Relaxed structures from a DFT study of Si on In's site in InP (F-43m)

They can include metastable forms and reference structures, such as a clean host or a free molecule. Learned potentials proposed many of the starting structures, and made any amorphous part.

A periodic cell (In127P128Si, charge +1), relaxed in HSE06:
256
Lattice="-11.8044 11.8044 11.8044 11.8044 -11.8044 11.8044 11.8044 11.8044 -11.8044" pbc="T T T"
In 11.805 8.858 -8.849
In 8.857 11.806 -8.849
P 7.381 7.382 -7.374
P 13.281 7.394 -7.362
P 10.335 10.336 -7.368
P 7.393 13.282 -7.362
In 5.909 5.909 -5.895
In 11.805 5.907 -5.898
In 8.858 8.859 -5.897
In 5.906 11.806 -5.898
P 7.378 4.427 -4.426
P 4.427 7.379 -4.426
P 10.335 7.388 -4.42
P 7.387 10.336 -4.42
In 8.857 5.907 -2.95
In 14.757 5.897 -2.953
In 5.906 8.858 -2.95
In 5.896 14.757 -2.952
In 5.903 2.953 -2.946
In 2.952 5.904 -2.946
In 11.812 8.862 -2.943
In 8.861 11.813 -2.943
P 1.471 1.471 -1.472
P 7.378 1.474 -1.475
P 13.275 1.48 -1.48
P 19.183 1.477 -1.477
P 4.43 4.431 -1.472
P 10.327 4.426 -1.478
P 16.235 4.423 -1.48
P 1.473 7.379 -1.475
P 7.393 7.394 -1.474
P 13.279 7.372 -1.476
P 4.425 10.328 -1.477
P 10.37 10.37 -1.465
P 1.479 13.276 -1.48
P 7.371 13.279 -1.476
P 4.422 16.235 -1.48
P 1.476 19.183 -1.477
In 11.802 0.006 -0.002
In 17.707 0.006 0.002
In 2.951 2.951 0
In 8.852 2.951 0
In 14.755 2.951 0
In 5.911 5.912 -0.001
In 11.802 5.896 0.002
In 17.707 5.896 -0.002
In 14.755 8.836 0
In 2.95 8.853 0
In 8.874 8.875 0.002
In 0.005 11.803 -0.002
In 5.896 11.803 0.002
In 2.95 14.755 0
In 8.835 14.755 0
In 0.005 17.708 0.002
In 5.896 17.708 -0.002
P 13.279 -1.469 1.476
P 19.182 -1.474 1.476
P 4.43 1.471 1.471
P 10.327 1.477 1.477
P 16.235 1.48 1.48
P 22.131 1.474 1.474
P 1.471 4.431 1.471
P 7.378 4.428 1.474
P 13.275 4.423 1.48
P 4.428 7.379 1.474
P 10.327 7.377 1.476
P 16.231 7.372 1.476
P 1.476 10.328 1.477
P 7.376 10.328 1.476
P 13.281 10.318 1.474
P -1.47 13.279 1.476
P 4.422 13.275 1.48
P 10.318 13.282 1.474
P 1.479 16.235 1.48
P 7.371 16.232 1.476
P -1.475 19.183 1.476
P 1.473 22.132 1.474
In 2.952 -0.001 2.945
In 8.857 -0.004 2.95
In 5.903 2.949 2.945
In -0.002 2.953 2.945
In 2.949 5.904 2.945
In -0.005 8.857 2.95
In 17.713 -2.943 2.958
In 14.757 0.006 2.952
In 11.794 2.952 2.961
In 17.716 2.95 2.961
In 8.848 5.901 2.956
In 14.753 5.896 2.953
In 5.9 8.849 2.956
In 11.797 8.845 2.958
In 2.951 11.795 2.961
In 8.845 11.797 2.958
In 0.005 14.757 2.952
In 5.896 14.753 2.952
In -2.944 17.714 2.958
In 2.949 17.716 2.961
P 4.427 -1.476 4.426
P 10.335 -1.485 4.42
P 16.231 -1.474 4.427
P 1.475 1.475 4.421
P 7.378 1.475 4.426
P 13.278 1.477 4.428
P -1.477 4.427 4.426
P 4.426 4.427 4.421
P 10.312 4.425 4.442
P 16.232 4.426 4.428
P 1.474 7.378 4.426
P 7.37 7.371 4.437
P 13.278 7.376 4.427
P -1.486 10.335 4.42
P 4.424 10.313 4.442
P 10.324 10.325 4.43
P 1.476 13.278 4.428
P 7.376 13.279 4.427
P -1.475 16.232 4.427
P 4.425 16.233 4.428
In 8.858 -2.957 5.896
In 14.757 -2.972 5.88
In 2.952 -2.929 5.924
In 0.008 0.008 5.911
In 5.908 -0.007 5.894
In 11.805 -0.004 5.898
In 8.831 2.949 5.924
In -2.93 2.953 5.924
In 2.951 2.951 5.885
In 14.755 2.951 5.902
In -0.007 5.909 5.895
In 5.893 5.894 5.911
In 11.799 5.901 5.907
In 2.949 8.832 5.924
In 8.847 8.847 5.908
In -2.957 8.859 5.897
In -0.005 11.805 5.898
In 5.9 11.8 5.906
In 11.797 11.797 5.91
In -2.973 14.757 5.88
In 2.95 14.755 5.902
P 13.279 -7.377 7.383
P 4.427 -4.428 7.377
P 10.335 -4.433 7.367
P 7.38 -1.479 7.374
P 13.281 -1.491 7.362
P 1.486 -1.434 7.419
P -1.434 1.486 7.419
P 4.424 1.478 7.368
P 10.329 1.475 7.377
P 16.229 1.474 7.377
P -4.428 4.427 7.377
P 1.477 4.424 7.368
P 7.335 4.416 7.42
P 13.28 4.428 7.377
P 4.415 7.336 7.419
P -1.479 7.381 7.374
P 10.318 7.371 7.385
P -4.434 10.335 7.368
P 1.474 10.33 7.377
P 7.37 10.319 7.385
P 13.278 10.328 7.379
P -7.378 13.279 7.383
P -1.492 13.282 7.362
P 4.428 13.281 7.376
P 1.473 16.23 7.376
In 8.857 -5.903 8.848
In 5.908 -2.959 8.846
In 11.805 -2.955 8.848
In 8.86 -0.007 8.846
In 14.754 -0.009 8.844
In -2.959 5.909 8.846
In 14.756 5.912 8.844
In -5.904 8.857 8.848
In -0.007 8.861 8.846
In -2.956 11.805 8.848
In -0.01 14.755 8.843
In 5.911 14.757 8.843
In 11.802 -8.855 8.858
In 2.985 0.036 8.889
In 5.866 2.916 8.889
In 11.809 2.949 8.852
In 0.035 2.985 8.889
In 2.916 5.866 8.889
In 8.844 5.894 8.862
In 5.893 8.845 8.862
In 11.799 8.849 8.854
In -8.856 11.803 8.859
In 2.949 11.81 8.852
In 8.848 11.8 8.854
P 10.327 -7.376 10.33
P 7.378 -4.428 10.328
P 4.424 -1.486 10.331
P 10.329 -1.476 10.328
P 7.387 1.477 10.331
P -1.486 4.425 10.331
P 10.334 4.427 10.328
P 7.335 7.336 10.34
P -4.428 7.378 10.328
P 1.477 7.388 10.331
P -7.377 10.328 10.33
P -1.477 10.33 10.328
P 4.427 10.335 10.328
P 10.312 10.313 10.33
P 1.618 1.618 10.472
P 4.283 4.284 10.472
In 8.853 -8.853 11.804
In 11.794 -5.893 11.805
In 8.831 -2.93 11.803
In 0.035 0.035 11.839
In 5.866 0.035 11.77
Si 2.951 2.951 11.805
In 8.87 2.951 11.804
In 0.035 5.867 11.77
In 5.866 5.867 11.839
In -2.93 8.832 11.803
In 8.831 8.832 11.806
In -8.854 8.853 11.804
In 2.95 8.871 11.804
In -5.893 11.795 11.805
In 11.794 11.795 11.803
P 4.283 1.618 13.138
P 1.618 4.284 13.137
P 7.378 -7.379 13.281
P 10.313 -4.411 13.278
P 7.336 -1.434 13.269
P 7.387 4.425 13.278
P -1.435 7.336 13.269
P -7.38 7.379 13.281
P 4.424 7.388 13.278
P -4.411 10.313 13.278
In 5.893 -2.943 14.747
In 2.916 0.035 14.72
In 8.844 0.008 14.747
In 0.035 2.916 14.72
In 5.866 2.986 14.72
In -2.943 5.894 14.747
In 2.985 5.867 14.72
In 0.008 8.845 14.747
In 8.849 -5.898 14.754
In -5.898 8.849 14.754
P 7.37 -4.417 16.224
P 4.415 -1.434 16.189
P 1.477 1.477 16.241
P 7.336 1.486 16.189
P -1.435 4.416 16.189
P 4.424 4.425 16.241
P 1.486 7.336 16.189
P -4.417 7.371 16.224
In 5.901 -5.898 17.702
In 2.949 -2.93 17.685
In 5.893 0.008 17.698
In -2.93 2.949 17.685
In 2.951 2.951 17.724
In -5.898 5.901 17.702
In 0.008 5.894 17.698
P 4.424 -4.411 19.166
P -1.477 1.475 19.183
P -4.411 4.425 19.166

A periodic cell (In127P128Si, charge +1), relaxed in DD-r2SCAN (10.3% exact exchange):
256
Lattice="-11.784 11.784 11.784 11.784 -11.784 11.784 11.784 11.784 -11.784" pbc="T T T"
In 11.784 8.842 -8.833
In 8.842 11.785 -8.833
P 7.368 7.368 -7.362
P 10.317 10.318 -7.355
P 13.258 7.381 -7.349
P 7.381 13.259 -7.349
In 5.898 5.899 -5.884
In 11.784 5.896 -5.888
In 8.843 8.843 -5.887
In 5.896 11.785 -5.888
P 7.365 4.42 -4.418
P 4.419 7.366 -4.418
P 10.317 7.375 -4.412
P 7.374 10.318 -4.412
In 5.893 2.948 -2.94
In 2.947 5.893 -2.94
In 8.842 5.896 -2.945
In 14.731 5.886 -2.947
In 5.896 8.842 -2.945
In 11.791 8.846 -2.938
In 8.845 11.792 -2.938
In 5.886 14.732 -2.947
P 1.468 1.468 -1.469
P 7.366 1.471 -1.472
P 13.252 1.477 -1.477
P 19.15 1.474 -1.475
P 4.423 4.424 -1.469
P 10.309 4.418 -1.475
P 16.207 4.415 -1.477
P 1.471 7.366 -1.472
P 7.381 7.381 -1.471
P 13.256 7.359 -1.474
P 4.417 10.31 -1.475
P 10.352 10.353 -1.463
P 1.476 13.252 -1.477
P 7.358 13.256 -1.473
P 4.414 16.208 -1.477
P 1.474 19.15 -1.475
In 11.782 0.006 -0.002
In 17.677 0.006 0.002
In 2.945 2.946 0
In 8.837 2.946 0
In 14.729 2.946 0
In 5.901 5.902 -0.001
In 11.782 5.886 0.002
In 17.677 5.886 -0.002
In 2.945 8.838 0
In 14.729 8.82 0
In 8.859 8.86 0.002
In 0.005 11.783 -0.002
In 5.886 11.783 0.002
In 2.945 14.73 0
In 8.82 14.73 0
In 0.005 17.677 0.002
In 5.886 17.677 -0.002
P 13.256 -1.467 1.474
P 19.149 -1.472 1.474
P 4.423 1.469 1.469
P 10.309 1.474 1.475
P 16.207 1.477 1.478
P 22.093 1.471 1.472
P 1.468 4.424 1.469
P 7.366 4.421 1.472
P 13.252 4.415 1.478
P 4.42 7.366 1.472
P 10.31 7.364 1.474
P 16.203 7.359 1.474
P 1.474 10.31 1.475
P 7.363 10.31 1.474
P 13.259 10.301 1.471
P -1.468 13.256 1.474
P 4.414 13.252 1.478
P 10.3 13.259 1.471
P 1.476 16.208 1.478
P 7.358 16.204 1.474
P -1.473 19.15 1.474
P 1.471 22.094 1.472
In 2.947 -0.001 2.94
In 8.841 -0.004 2.945
In 14.731 0.006 2.948
In -0.002 2.948 2.94
In 5.893 2.944 2.94
In 2.944 5.893 2.94
In 14.728 5.886 2.948
In -0.005 8.842 2.945
In 0.005 14.732 2.948
In 5.886 14.728 2.948
In 17.682 -2.938 2.953
In 11.773 2.947 2.956
In 17.685 2.945 2.956
In 8.833 5.891 2.951
In 5.89 8.834 2.95
In 11.777 8.83 2.953
In 2.947 11.774 2.956
In 8.83 11.777 2.953
In -2.939 17.683 2.953
In 2.944 17.686 2.956
P 4.419 -1.474 4.418
P 10.317 -1.483 4.413
P 16.203 -1.472 4.42
P 1.472 1.472 4.413
P 7.365 1.472 4.418
P 13.255 1.474 4.42
P -1.474 4.42 4.418
P 4.419 4.42 4.413
P 10.294 4.417 4.435
P 16.204 4.418 4.42
P 1.472 7.366 4.418
P 7.358 7.358 4.429
P 13.256 7.364 4.42
P -1.483 10.318 4.413
P 4.417 10.295 4.435
P 10.307 10.308 4.422
P 1.474 13.255 4.42
P 7.363 13.256 4.42
P -1.473 16.204 4.42
P 4.417 16.205 4.42
In 8.843 -2.951 5.887
In 14.731 -2.968 5.87
In 2.947 -2.924 5.914
In 0.007 0.008 5.9
In 5.898 -0.007 5.885
In 11.784 -0.004 5.888
In -2.925 2.948 5.914
In 2.945 2.946 5.875
In 8.815 2.945 5.914
In 14.729 2.946 5.892
In -0.007 5.899 5.885
In 5.883 5.884 5.9
In 11.779 5.891 5.896
In -2.952 8.843 5.887
In 2.944 8.816 5.914
In 8.832 8.833 5.897
In -0.005 11.785 5.888
In 5.89 11.78 5.896
In 11.777 11.777 5.9
In -2.968 14.731 5.87
In 2.945 14.73 5.892
P 13.258 -1.489 7.349
P -1.49 13.259 7.349
P 13.256 -7.364 7.371
P 4.419 -4.42 7.364
P 10.317 -4.426 7.355
P 7.368 -1.476 7.362
P 1.483 -1.431 7.407
P -1.432 1.483 7.407
P 4.416 1.475 7.355
P 10.311 1.472 7.365
P 16.201 1.471 7.364
P -4.42 4.42 7.365
P 1.475 4.417 7.355
P 7.323 4.409 7.407
P 13.258 4.421 7.364
P 4.408 7.323 7.407
P -1.477 7.368 7.362
P 10.301 7.358 7.372
P -4.426 10.318 7.355
P 1.472 10.312 7.364
P 7.358 10.301 7.372
P -7.365 13.256 7.371
P 4.42 13.258 7.364
P 1.471 16.202 7.364
In 11.782 -8.84 8.844
In 8.842 -5.893 8.834
In 5.898 -2.953 8.831
In 11.784 -2.95 8.834
In 8.845 -0.007 8.832
In 14.728 -0.01 8.828
In 11.789 2.944 8.837
In -2.954 5.899 8.832
In 8.829 5.884 8.846
In 14.731 5.902 8.828
In -5.894 8.842 8.834
In -0.007 8.846 8.831
In 5.883 8.83 8.846
In 11.779 8.834 8.839
In -8.84 11.783 8.844
In -2.951 11.785 8.834
In 2.944 11.79 8.837
In 8.833 11.78 8.839
In -0.011 14.729 8.828
In 5.901 14.731 8.828
In 2.979 0.036 8.874
In 5.856 2.912 8.874
In 0.035 2.98 8.874
In 2.912 5.856 8.874
P 10.309 -7.363 10.312
P 7.365 -4.42 10.311
P 4.416 -1.483 10.313
P 10.311 -1.474 10.311
P 7.374 1.475 10.313
P -1.483 4.417 10.313
P 10.316 4.42 10.311
P 7.323 7.323 10.322
P -4.421 7.366 10.311
P 1.475 7.375 10.313
P -7.364 10.31 10.312
P -1.474 10.312 10.311
P 4.419 10.317 10.311
P 10.294 10.295 10.313
P 1.615 1.616 10.454
P 4.276 4.276 10.454
In 8.837 -8.838 11.784
In 11.773 -5.882 11.785
In 8.816 -2.924 11.783
In 0.035 0.036 11.818
In 5.856 0.036 11.751
Si 2.945 2.946 11.784
In 8.855 2.946 11.784
In 0.035 5.857 11.751
In 5.856 5.857 11.818
In -8.839 8.838 11.784
In -2.925 8.816 11.783
In 8.816 8.816 11.786
In 2.945 8.856 11.784
In -5.883 11.774 11.785
In 11.773 11.774 11.783
P 4.276 1.615 13.115
P 1.615 4.277 13.115
P 7.323 -1.431 13.247
P -1.432 7.323 13.247
P 7.366 -7.366 13.259
P 10.294 -4.403 13.255
P 7.374 4.417 13.255
P -7.367 7.366 13.259
P 4.416 7.375 13.255
P -4.404 10.295 13.256
In 8.833 -5.888 14.729
In 5.883 -2.938 14.722
In 2.912 0.035 14.695
In 8.829 0.008 14.722
In 0.035 2.912 14.695
In 5.856 2.98 14.695
In -2.939 5.884 14.722
In 2.979 5.857 14.695
In -5.888 8.834 14.729
In 0.007 8.83 14.722
P 7.358 -4.409 16.196
P 4.408 -1.431 16.162
P 1.475 1.475 16.213
P 7.323 1.483 16.162
P -1.432 4.409 16.162
P 4.416 4.417 16.213
P 1.483 7.323 16.162
P -4.41 7.358 16.197
In 5.89 -5.888 17.672
In 2.944 -2.924 17.654
In 5.883 0.008 17.668
In -2.925 2.945 17.654
In 2.945 2.946 17.694
In -5.888 5.891 17.672
In 0.007 5.884 17.668
P 4.417 -4.403 19.133
P -1.474 1.472 19.15
P -4.404 4.417 19.133
P 1.472 -1.474 19.15

A periodic cell (In127P128Si, charge +1), relaxed in r2SCAN:
256
Lattice="-11.8135 11.8135 11.8135 11.8135 -11.8135 11.8135 11.8135 11.8135 -11.8135" pbc="T T T"
In 11.814 8.864 -8.855
In 8.864 11.814 -8.855
P 7.386 7.387 -7.38
P 13.291 7.4 -7.367
P 10.343 10.344 -7.373
P 7.399 13.292 -7.367
In 5.913 5.914 -5.899
In 11.814 5.911 -5.902
In 8.865 8.866 -5.901
In 5.911 11.814 -5.902
P 7.384 4.431 -4.429
P 4.43 7.384 -4.429
P 10.343 7.393 -4.423
P 7.393 10.344 -4.423
In 8.864 5.911 -2.952
In 14.768 5.901 -2.955
In 5.911 8.864 -2.952
In 5.9 14.769 -2.955
In 5.908 2.955 -2.947
In 2.955 5.908 -2.947
In 11.821 8.868 -2.945
In 8.868 11.822 -2.945
P 1.471 1.472 -1.472
P 7.384 1.475 -1.475
P 13.285 1.481 -1.481
P 19.198 1.478 -1.478
P 4.434 4.435 -1.472
P 10.335 4.429 -1.478
P 16.248 4.426 -1.481
P 1.474 7.385 -1.475
P 7.399 7.4 -1.475
P 13.289 7.377 -1.477
P 4.428 10.336 -1.478
P 10.378 10.379 -1.466
P 1.48 13.286 -1.481
P 7.377 13.29 -1.477
P 4.425 16.248 -1.481
P 1.477 19.198 -1.478
In 11.811 0.006 -0.002
In 17.721 0.006 0.002
In 2.953 2.953 0
In 8.86 2.953 0
In 14.766 2.953 0
In 5.916 5.917 -0.001
In 11.811 5.901 0.002
In 17.721 5.901 -0.002
In 14.766 8.842 0
In 2.953 8.86 0
In 8.882 8.882 0.002
In 0.005 11.812 -0.002
In 5.9 11.812 0.002
In 2.953 14.767 0
In 8.842 14.767 0
In 0.005 17.722 0.002
In 5.9 17.722 -0.002
P 13.289 -1.47 1.478
P 19.197 -1.476 1.477
P 4.434 1.472 1.473
P 10.335 1.478 1.479
P 16.248 1.481 1.481
P 22.148 1.475 1.476
P 1.471 4.435 1.473
P 7.384 4.432 1.476
P 13.285 4.426 1.481
P 4.431 7.385 1.476
P 10.335 7.382 1.477
P 16.244 7.377 1.478
P 1.477 10.336 1.479
P 7.382 10.336 1.477
P 13.292 10.326 1.475
P -1.471 13.29 1.478
P 4.425 13.286 1.481
P 10.326 13.292 1.475
P 1.48 16.248 1.481
P 7.377 16.244 1.478
P -1.476 19.198 1.477
P 1.474 22.149 1.476
In 2.955 -0.001 2.948
In -0.002 2.955 2.948
In 5.908 2.952 2.948
In 2.951 5.908 2.948
In 17.726 -2.946 2.96
In 8.864 -0.005 2.953
In 14.768 0.006 2.955
In 11.803 2.955 2.964
In 17.73 2.952 2.964
In 8.855 5.906 2.958
In 14.764 5.901 2.955
In -0.005 8.864 2.953
In 5.905 8.856 2.958
In 11.806 8.853 2.96
In 2.954 11.803 2.964
In 8.852 11.807 2.96
In 0.005 14.769 2.955
In 5.9 14.765 2.955
In -2.946 17.727 2.96
In 2.952 17.73 2.964
P 4.43 -1.477 4.429
P 10.343 -1.487 4.424
P 16.244 -1.476 4.431
P 1.475 1.476 4.424
P 7.384 1.476 4.429
P 13.288 1.478 4.431
P -1.478 4.431 4.429
P 4.43 4.431 4.424
P 10.32 4.428 4.447
P 16.245 4.429 4.432
P 1.475 7.384 4.429
P 7.376 7.377 4.44
P 13.289 7.382 4.431
P -1.487 10.344 4.424
P 4.428 10.321 4.447
P 10.333 10.334 4.434
P 1.477 13.288 4.432
P 7.382 13.29 4.431
P -1.476 16.244 4.431
P 4.428 16.245 4.432
In 8.865 -2.959 5.901
In 14.768 -2.976 5.885
In 2.954 -2.931 5.929
In 0.007 0.008 5.915
In 5.913 -0.007 5.899
In 11.814 -0.005 5.903
In -2.932 2.955 5.929
In 2.953 2.953 5.889
In 8.837 2.952 5.929
In 14.766 2.953 5.907
In -0.008 5.914 5.899
In 5.898 5.899 5.915
In 11.808 5.906 5.911
In 2.951 8.838 5.929
In -2.959 8.866 5.901
In 8.854 8.855 5.912
In -0.005 11.815 5.903
In 5.905 11.809 5.911
In 11.806 11.807 5.915
In -2.976 14.769 5.885
In 2.953 14.767 5.907
P 13.289 -7.383 7.39
P 4.43 -4.431 7.383
P 10.343 -4.437 7.374
P 7.386 -1.48 7.38
P 13.291 -1.493 7.367
P 1.487 -1.435 7.426
P -1.435 1.487 7.426
P 4.427 1.479 7.373
P 10.337 1.476 7.383
P 16.242 1.475 7.382
P -4.432 4.431 7.383
P 1.478 4.428 7.373
P 7.341 4.42 7.426
P 13.291 4.432 7.382
P 4.419 7.341 7.426
P -1.481 7.387 7.38
P 10.326 7.377 7.39
P -4.437 10.344 7.374
P 1.475 10.338 7.383
P 7.376 10.327 7.39
P -7.383 13.29 7.39
P -1.494 13.292 7.367
P 4.431 13.292 7.382
P 1.474 16.242 7.382
In 11.811 -8.862 8.866
In 8.864 -5.908 8.856
In 5.913 -2.961 8.853
In 11.814 -2.958 8.856
In 2.987 0.036 8.896
In 8.867 -0.007 8.853
In 14.765 -0.01 8.85
In 5.87 2.92 8.896
In 0.036 2.987 8.896
In 11.819 2.952 8.859
In -2.962 5.914 8.853
In 2.919 5.871 8.896
In 8.851 5.899 8.868
In 14.767 5.917 8.85
In -5.908 8.864 8.856
In -0.007 8.868 8.853
In 5.898 8.852 8.868
In 11.808 8.856 8.861
In -8.863 11.812 8.866
In -2.958 11.815 8.856
In 2.951 11.819 8.859
In 8.855 11.809 8.861
In -0.011 14.766 8.85
In 5.916 14.768 8.85
P 10.335 -7.382 10.338
P 7.384 -4.431 10.336
P 4.427 -1.487 10.339
P 10.337 -1.477 10.336
P 7.393 1.479 10.339
P -1.488 4.428 10.339
P 10.342 4.431 10.336
P 7.341 7.341 10.347
P -4.432 7.384 10.336
P 1.478 7.394 10.339
P -7.382 10.336 10.338
P -1.478 10.338 10.336
P 4.43 10.343 10.336
P 10.32 10.32 10.339
P 1.62 1.621 10.481
P 4.285 4.286 10.481
In 8.859 -8.86 11.814
In 11.803 -5.897 11.815
In 8.837 -2.931 11.812
In 0.036 0.036 11.847
In 5.87 0.036 11.78
Si 2.953 2.953 11.814
In 8.877 2.953 11.814
In 0.036 5.871 11.78
In 5.87 5.871 11.847
In -2.932 8.838 11.812
In 8.837 8.838 11.815
In -8.861 8.86 11.814
In 2.953 8.878 11.814
In -5.897 11.803 11.815
In 11.803 11.803 11.813
P 4.285 1.621 13.146
P 1.62 4.286 13.146
P 7.384 -7.385 13.292
P 10.32 -4.414 13.289
P 7.341 -1.435 13.28
P 7.393 4.428 13.288
P -1.435 7.341 13.28
P -7.385 7.385 13.292
P 4.427 7.394 13.288
P -4.414 10.32 13.289
In 2.919 0.036 14.731
In 0.036 2.92 14.731
In 5.87 2.987 14.731
In 2.987 5.871 14.731
In 8.855 -5.902 14.766
In 5.898 -2.945 14.759
In 8.851 0.008 14.759
In -2.946 5.899 14.759
In -5.903 8.856 14.766
In 0.007 8.852 14.759
P 7.376 -4.42 16.237
P 4.419 -1.435 16.202
P 7.341 1.487 16.202
P -1.435 4.42 16.202
P 1.486 7.341 16.202
P -4.421 7.377 16.237
P 1.478 1.479 16.254
P 4.427 4.428 16.254
In 5.905 -5.902 17.716
In 2.951 -2.931 17.698
In 5.898 0.008 17.712
In -2.932 2.952 17.698
In 2.953 2.953 17.738
In -5.903 5.906 17.716
In 0.007 5.899 17.712
P 4.428 -4.414 19.181
P 1.475 -1.477 19.198
P -1.478 1.476 19.198
P -4.414 4.428 19.181
